Relaxed structures: P42/mnm MgF2(110) on P-4m2 CdZnTe2(100) [zincblende (110)]

3 cells of MgF2(110) on 2 of CdZnTe2(100), with [1-10] along [001]; the film is strained by −1.6% and −2.4% in the plane and +1.0% along its normal. The learned potential PET-MAD placed the film on the substrate, for up to three pairs of terminations. DFT then relaxed up to 6 Å on each side of the interface, with the rest of the substrate held and the rest of the film rigid, and the same atoms of each slab alone.

The strained slab of P42/mnm MgF2(110) alone (72 F and 36 Mg atoms), relaxed in r2SCAN+rVV10:
108
Lattice="0 6.3806 0 -8.861 0 0 0 0 33.6" pbc="T T F"
F -8.111 1.055 7.245
F -5.157 1.055 7.245
F -2.204 1.056 7.245
Mg -3.681 1.05 8.405
Mg -0.727 1.05 8.405
Mg -6.634 1.05 8.405
F -6.634 3.023 8.487
F -3.681 3.022 8.489
F -0.726 3.022 8.489
F -6.634 5.458 8.476
F -3.68 5.457 8.475
F -0.727 5.457 8.475
Mg -8.111 4.241 8.692
Mg -5.157 4.241 8.692
Mg -2.204 4.24 8.692
F -8.111 1.047 9.845
F -5.157 1.047 9.845
F -2.204 1.044 9.845
F -8.111 4.244 10.604
F -5.157 4.244 10.604
F -2.204 4.246 10.604
Mg -8.111 1.051 11.825
Mg -5.157 1.051 11.825
Mg -2.203 1.051 11.825
F -6.634 2.322 11.869
F -3.68 2.322 11.869
F -0.727 2.322 11.869
Mg -6.634 4.242 11.917
Mg -3.68 4.242 11.917
Mg -0.727 4.242 11.917
F -6.634 6.162 11.874
F -3.68 6.162 11.874
F -0.727 6.162 11.874
F -8.111 4.241 13.188
F -5.157 4.241 13.188
F -2.203 4.241 13.188
F -8.111 1.052 13.861
F -5.157 1.052 13.861
F -2.203 1.052 13.861
Mg -6.634 1.051 15.162
Mg -3.68 1.051 15.162
Mg -0.726 1.051 15.162
F -6.634 2.976 15.162
F -3.68 2.976 15.162
F -0.727 2.976 15.162
Mg -8.111 4.242 15.162
Mg -5.157 4.242 15.162
Mg -2.203 4.242 15.162
F -6.634 5.507 15.162
F -3.68 5.507 15.162
F -0.726 5.507 15.162
F -8.111 1.051 16.463
F -5.157 1.051 16.463
F -2.203 1.051 16.463
F -8.111 4.243 17.137
F -5.157 4.243 17.137
F -2.203 4.243 17.137
Mg -8.111 1.051 18.438
Mg -5.157 1.051 18.438
Mg -2.203 1.051 18.438
F -6.634 2.317 18.438
F -3.68 2.317 18.438
F -0.726 2.317 18.438
Mg -6.634 4.242 18.438
Mg -3.68 4.242 18.438
Mg -0.726 4.242 18.438
F -6.634 6.166 18.438
F -3.68 6.166 18.438
F -0.727 6.166 18.438
F -8.111 4.241 19.739
F -5.157 4.241 19.739
F -2.203 4.241 19.739
F -8.111 1.052 20.412
F -5.157 1.052 20.412
F -2.203 1.052 20.412
Mg -6.634 1.054 21.678
Mg -3.68 1.054 21.678
Mg -0.727 1.054 21.678
F -6.635 2.973 21.723
F -3.681 2.973 21.723
F -0.727 2.973 21.723
F -6.635 5.514 21.732
F -3.681 5.514 21.732
F -0.727 5.514 21.732
Mg -8.111 4.242 21.769
Mg -5.158 4.242 21.769
Mg -2.204 4.242 21.769
F -8.111 1.06 22.993
F -5.157 1.06 22.993
F -2.204 1.06 22.993
F -8.11 4.235 23.753
F -5.157 4.235 23.753
F -2.203 4.235 23.753
Mg -8.11 1.053 24.896
Mg -5.156 1.053 24.896
Mg -2.203 1.053 24.896
F -6.633 2.268 25.138
F -3.679 2.268 25.138
F -0.726 2.268 25.138
F -6.633 6.214 25.115
F -3.68 6.214 25.115
F -0.726 6.214 25.115
Mg -6.633 4.242 25.177
Mg -3.679 4.242 25.177
Mg -0.726 4.242 25.177
F -8.11 4.254 26.353
F -5.156 4.254 26.353
F -2.203 4.254 26.353

The interface (10 Cd, 72 F, 36 Mg, 20 Te and 10 Zn atoms), relaxed in r2SCAN+rVV10:
148
Lattice="0 6.3806 0 -8.861 0 0 0 0 56" pbc="T T F"
Te -6.65 4.465 7.604
Te -2.219 4.465 7.604
Cd -4.434 5.92 8.323
Cd -0.004 5.92 8.323
Zn -6.648 3.23 9.91
Zn -2.218 3.23 9.91
Te -4.434 1.747 9.969
Te -0.003 1.747 9.969
Cd -4.431 0 12.174
Cd 0 0 12.174
Te -6.646 4.653 12.174
Te -2.215 4.653 12.174
Te -4.431 1.727 14.389
Te 0 1.727 14.389
Zn -6.646 3.19 14.389
Zn -2.215 3.19 14.389
Cd -4.431 0 16.604
Cd 0 0 16.604
Te -6.646 4.653 16.604
Te -2.215 4.653 16.604
Te -4.431 1.727 18.819
Te 0 1.727 18.819
Zn -6.646 3.19 18.819
Zn -2.215 3.19 18.819
Cd -4.431 0 21.035
Cd 0 0 21.035
Te -6.646 4.653 21.035
Te -2.215 4.653 21.035
Te -8.852 1.74 23.238
Zn -6.609 3.168 23.229
Zn -2.234 3.167 23.23
Te -4.422 1.677 23.289
Te -6.628 4.668 25.422
Te -2.201 4.67 25.42
Cd -8.844 6.362 25.412
Cd -4.415 0.003 25.592
Zn -6.711 3.058 27.471
Zn -2.096 3.063 27.469
Te -8.839 1.522 27.738
Te -4.403 1.752 27.746
F -7.277 4.205 29.241
F -1.479 4.21 29.241
F -4.375 4.401 29.367
Mg -8.808 4.332 30.502
F -5.899 6.309 30.516
F -2.852 6.31 30.514
Mg -4.375 1.152 30.617
Mg -5.836 4.364 30.58
Mg -2.915 4.365 30.581
F -8.803 6.264 30.597
Mg -7.347 1.159 30.734
Mg -1.401 1.159 30.724
F -5.879 2.413 30.706
F -2.872 2.413 30.698
F -8.804 2.422 30.807
F -7.334 4.398 31.889
F -4.375 4.398 31.947
F -1.417 4.396 31.89
F -4.373 1.083 32.603
F -7.327 1.08 32.658
F -1.419 1.081 32.654
Mg -5.843 1.116 33.938
Mg -2.903 1.116 33.936
F -8.804 3.043 33.888
F -5.852 3.042 33.892
F -2.895 3.042 33.891
Mg -7.329 4.316 33.889
Mg -4.374 4.315 33.917
Mg -1.419 4.316 33.89
F -8.804 5.575 33.944
F -5.852 5.576 33.948
F -2.896 5.576 33.948
Mg -8.804 1.116 33.958
F -7.327 1.122 35.234
F -4.373 1.122 35.234
F -1.419 1.122 35.234
F -7.327 4.314 35.907
F -4.373 4.314 35.907
F -1.419 4.314 35.907
Mg -7.326 1.123 37.208
Mg -4.373 1.123 37.208
Mg -1.419 1.123 37.208
F -8.803 2.388 37.208
F -5.85 2.388 37.208
F -2.896 2.388 37.208
Mg -8.803 4.313 37.208
Mg -5.85 4.313 37.208
Mg -2.896 4.313 37.208
F -8.804 6.237 37.208
F -5.85 6.237 37.208
F -2.896 6.237 37.208
F -7.327 4.312 38.509
F -4.373 4.312 38.509
F -1.419 4.312 38.509
F -7.327 1.123 39.182
F -4.373 1.123 39.182
F -1.419 1.123 39.182
Mg -8.803 1.123 40.483
Mg -5.85 1.123 40.483
Mg -2.896 1.123 40.483
F -8.804 3.047 40.483
F -5.85 3.047 40.483
F -2.896 3.047 40.483
Mg -7.326 4.313 40.484
Mg -4.373 4.313 40.484
Mg -1.419 4.313 40.484
F -8.803 5.579 40.484
F -5.85 5.579 40.484
F -2.896 5.579 40.484
F -7.327 1.122 41.785
F -4.373 1.122 41.785
F -1.419 1.122 41.785
F -7.327 4.314 42.458
F -4.373 4.314 42.458
F -1.419 4.314 42.458
Mg -8.804 4.315 43.724
Mg -5.85 4.315 43.724
Mg -2.896 4.315 43.724
Mg -7.327 1.123 43.815
Mg -4.374 1.123 43.815
Mg -1.42 1.123 43.815
F -8.804 2.395 43.778
F -5.851 2.395 43.778
F -2.897 2.395 43.778
F -8.804 6.234 43.769
F -5.851 6.234 43.769
F -2.897 6.234 43.769
F -7.327 4.321 45.039
F -4.373 4.321 45.039
F -1.419 4.321 45.039
F -7.326 1.116 45.799
F -4.373 1.116 45.799
F -1.419 1.116 45.799
Mg -7.326 4.314 46.942
Mg -4.372 4.314 46.942
Mg -1.418 4.314 46.942
Mg -8.802 1.123 47.223
Mg -5.849 1.123 47.223
Mg -2.895 1.123 47.223
F -8.803 3.095 47.161
F -5.849 3.095 47.161
F -2.896 3.095 47.161
F -8.803 5.529 47.184
F -5.849 5.529 47.184
F -2.895 5.529 47.184
F -7.326 1.135 48.399
F -4.372 1.135 48.399
F -1.418 1.135 48.399
